Relaxed structures from a DFT study of a Si dangling bond (backed by two O and one Si) near the interface of SiO2 on Si(001) (model 2)

They can include metastable forms and reference structures, such as a clean host or a free molecule. Learned potentials proposed many of the starting structures, and made any amorphous part.

A reaction's end (H7O84Si167, charge -1), relaxed in HSE06:
258
Lattice="12.1738 0 0 0 12.1738 0 0.0833 -0.0539 29.9199" pbc="T T T"
H 12.1 8.155 0.07
Si 9.051 6.931 0.231
Si 7.034 10.733 0.551
Si 4.104 5.244 0.684
O 7.837 7.911 0.693
Si 0.931 0.399 0.844
O 8.603 5.557 0.952
Si 10.054 3.001 1.128
O 3.888 6.793 1.085
Si 11.146 7.742 1.111
H 3.526 1.219 1.171
Si 4.915 1.745 1.248
Si 0.011 4.091 1.246
O 2.047 11.424 1.168
Si 10.914 11.631 1.294
O 2.988 9.096 1.9
Si 7.313 8.836 1.96
Si 6.156 0.039 2.227
Si 1.131 2.332 2.312
Si 8.735 4.586 2.264
Si 4.743 3.752 2.38
Si 3.544 7.65 2.431
Si 9.924 1.139 2.509
Si 12.048 6.064 2.484
Si 10.994 9.641 2.488
Si 2.517 10.558 2.471
Si 5.588 8.006 3.523
Si 6.736 4.271 3.551
Si 9.028 9.186 3.635
Si 4.358 11.492 3.625
Si 7.929 0.656 3.652
Si 2.958 3.003 3.686
Si 1.795 6.677 3.712
Si 10.272 5.46 3.841
Si 0.639 10.218 3.841
Si 11.65 1.812 3.891
Si 6.13 6.129 4.904
Si 3.681 1.163 4.978
Si 7.306 2.477 4.998
Si 4.941 9.716 5.03
Si 8.492 10.992 5.029
Si 2.392 4.838 5.053
Si 9.636 7.353 5.056
Si 0.051 12.104 5.136
Si 10.973 3.656 5.168
Si 1.225 8.428 5.178
Si 4.29 5.483 6.309
Si 1.898 0.565 6.418
Si 5.486 1.832 6.353
Si 9.109 3.037 6.428
Si 7.854 6.707 6.411
Si 11.501 7.892 6.436
Si 3.105 9.096 6.41
Si 6.706 10.363 6.414
Si 10.337 11.541 6.406
Si 0.619 4.276 6.488
Si 6.096 0.018 7.74
Si 4.883 3.665 7.712
Si 3.682 7.274 7.747
Si 9.736 1.197 7.756
Si 1.253 2.403 7.765
Si 8.501 4.877 7.763
Si 12.144 6.096 7.815
Si 7.279 8.534 7.771
Si 10.939 9.732 7.781
Si 2.486 10.924 7.774
Si 7.922 0.592 9.107
Si 11.582 1.786 9.102
Si 3.069 3.047 9.107
Si 6.688 4.257 9.119
Si 10.319 5.473 9.147
Si 1.833 6.722 9.116
Si 5.465 7.924 9.131
Si 9.109 9.127 9.121
Si 0.623 10.339 9.108
Si 4.293 11.579 9.117
Si 10.948 3.61 10.443
Si 2.447 4.883 10.447
Si 3.667 1.215 10.48
Si 7.29 2.4 10.455
Si 6.105 6.106 10.468
Si 9.726 7.327 10.485
Si 1.227 8.543 10.499
Si 4.872 9.766 10.485
Si 8.524 10.953 10.482
Si 12.189 12.145 10.49
Si 1.849 0.579 11.847
Si 9.124 2.98 11.789
Si 0.604 4.255 11.768
Si 4.278 5.496 11.804
Si 7.909 6.748 11.845
Si 11.545 7.951 11.843
Si 6.695 10.381 11.834
Si 5.486 1.798 11.851
Si 3.044 9.197 11.854
Si 10.364 11.513 11.851
Si 1.25 2.45 13.12
Si 8.511 4.842 13.072
Si 12.128 6.073 13.104
Si 3.707 7.353 13.127
Si 9.71 1.154 13.172
Si 4.91 3.667 13.152
Si 7.348 8.618 13.214
Si 10.969 9.733 13.308
Si 2.42 10.966 13.314
Si 6.029 12.14 13.251
Si 1.812 6.741 14.336
Si 11.592 1.8 14.419
Si 10.282 5.443 14.445
Si 3.09 3.043 14.473
Si 6.745 4.291 14.497
Si 5.512 8.005 14.518
Si 7.885 0.536 14.558
Si 9.122 9.204 14.696
Si 0.597 10.359 14.732
Si 4.247 11.499 14.716
Si 10.964 3.601 15.748
Si 2.56 4.992 15.653
Si 7.406 2.461 15.803
Si 6.371 6.23 15.783
Si 9.413 7.141 15.846
Si 3.671 1.283 15.926
Si 1.17 8.352 15.915
Si 12.136 0.152 15.988
Si 4.894 9.634 16.126
Si 8.42 11.013 16.136
O 7.899 6.626 16.373
Si 0.619 4.482 16.894
Si 4.246 6.047 16.986
Si 11.512 7.296 17.091
Si 10.081 0.264 17.21
Si 5.582 1.985 17.153
Si 9.344 2.597 17.159
Si 3.21 8.225 17.236
Si 1.789 0.924 17.299
O 12.124 5.846 17.528
Si 6.798 9.891 17.563
O 5.31 3.338 18.014
O 6.089 0.864 18.194
H 2.145 11.973 18.198
Si 1.466 3.011 18.463
O 11.441 8.075 18.501
O 9.11 3.361 18.619
Si 4.28 4.407 18.653
O 2.857 8.397 18.841
O 2.895 3.619 18.971
Si 6.026 11.612 18.958
H 5.023 9.138 19.148
O 9.991 10.119 19.117
Si 10.49 11.63 19.367
O 6.518 6.961 19.646
O 9.02 7.734 19.552
Si 10.363 8.619 19.555
O 4.507 11.538 19.575
O 0.497 2.946 19.762
Si 7.462 8.361 19.765
H 5.365 9.143 19.818
O 12.051 11.712 19.855
O 4.874 4.91 20.064
Si 8.898 3.194 20.219
O 7.016 11.704 20.247
O 7.908 1.959 20.491
Si 2.981 8.284 20.455
O 9.622 0.019 20.614
Si 5.45 6.3 20.659
O 2.309 0.046 20.795
O 10.325 2.886 20.904
O 4.161 7.268 20.928
O 11.163 8.74 20.949
Si 3.644 11.299 20.907
Si 8.103 0.436 20.995
O 8.244 4.464 20.993
O 1.553 7.814 21.052
O 3.238 9.75 21.069
Si 11.903 2.772 21.159
Si 0.739 12.126 21.169
O 0.172 1.342 21.759
Si 0.108 7.917 21.758
O 11.693 6.418 21.862
O 6.237 5.857 22.021
O 4.507 11.676 22.218
O 0.115 3.881 22.251
Si 7.344 4.715 22.326
O 0.642 11.024 22.323
H 7.942 0.32 22.447
O 6.656 3.311 22.776
Si 11.995 5.288 22.955
O 0.18 8.649 23.213
O 8.248 5.177 23.599
Si 12.238 10.222 23.575
Si 4.597 -0.039 23.749
O 1.138 5.76 23.743
O 4.982 1.52 23.754
O 10.716 10.723 23.82
O 10.812 5.253 24.039
Si 6.123 2.584 24.111
O 3.162 11.898 24.456
Si 9.419 4.755 24.631
O 5.715 11.337 24.586
O 9.534 3.142 24.763
O 8.211 10.603 24.795
O 7.315 1.812 24.907
O 0.964 10.519 24.896
O 3.226 5.198 25.034
O 5.602 6.323 24.972
O 6.332 8.84 24.975
Si 9.726 11.068 25.045
O 5.467 3.709 25.057
Si 1.644 5.384 25.209
O 9.656 0.506 25.26
Si 6.724 10.358 25.346
Si 8.83 1.883 25.478
Si 4.738 5.062 25.493
Si 2.389 10.976 25.516
O 0.972 3.964 25.647
Si 6.039 7.566 25.899
O 3.294 9.696 25.914
O 9.192 5.434 26.091
O 1.276 6.601 26.217
O 10.303 10.162 26.252
O 2.905 2.433 26.587
Si 1.376 2.896 26.799
O 7.36 7.208 26.754
O 0.448 1.546 26.854
O 4.84 7.881 26.935
O 2.153 11.752 26.912
O 6.648 10.533 26.976
O 8.791 2.204 27.058
O 4.737 5.114 27.11
H 3.621 2.631 27.195
Si 8.27 5.993 27.295
Si 3.725 8.973 27.302
O 12.021 8.491 27.517
Si 1.087 7.414 27.603
Si 11.13 9.862 27.591
Si 0.902 0.218 27.696
O 7.302 4.78 27.784
O 12.01 11.194 27.87
O 2.424 8.27 27.95
O 5.424 2.888 28.107
O 1.153 3.677 28.18
Si 5.765 4.479 28.161
O 5.484 0.265 28.297
O 4.425 10.015 28.339
Si 5.83 10.844 28.364
O 9.3 0.142 28.542
O 9.135 6.566 28.545
Si 8.875 1.702 28.571
O 0.904 6.266 28.747
O 10.016 9.777 28.789
Si 5.853 1.644 29.065
O 1.262 0.725 29.194
O 7.446 1.781 29.311
Si 1.297 4.782 29.325
O 9.853 2.643 29.444
O 5.469 5.109 29.608
Si 9.403 11.078 29.616
O 2.859 4.734 29.799
